Relaxed crystal structures

RuWO4 (P-421m), relaxed in r2SCAN:
{"group": "P-42_1m", "cell": {"a": 4.84, "c": 5.643}, "sites": [["Ru", "2c", 0, 0.5, 0.1449], ["W", "2c", 0, 0.5, 0.6157], ["O", "4e", 0.1923, 0.6923, 0.8628], ["O", "4e", 0.2188, 0.7188, 0.3927]]}

Ru2OsO6 (P42/mnm), relaxed in r2SCAN:
{"group": "P4_2/mnm", "cell": {"a": 4.494, "c": 9.404}, "sites": [["Os", "2a", 0, 0, 0], ["Ru", "4e", 0, 0, 0.3334], ["O", "4f", 0.3009, 0.3009, 0], ["O", "8j", 0.3072, 0.3072, 0.3354]]}
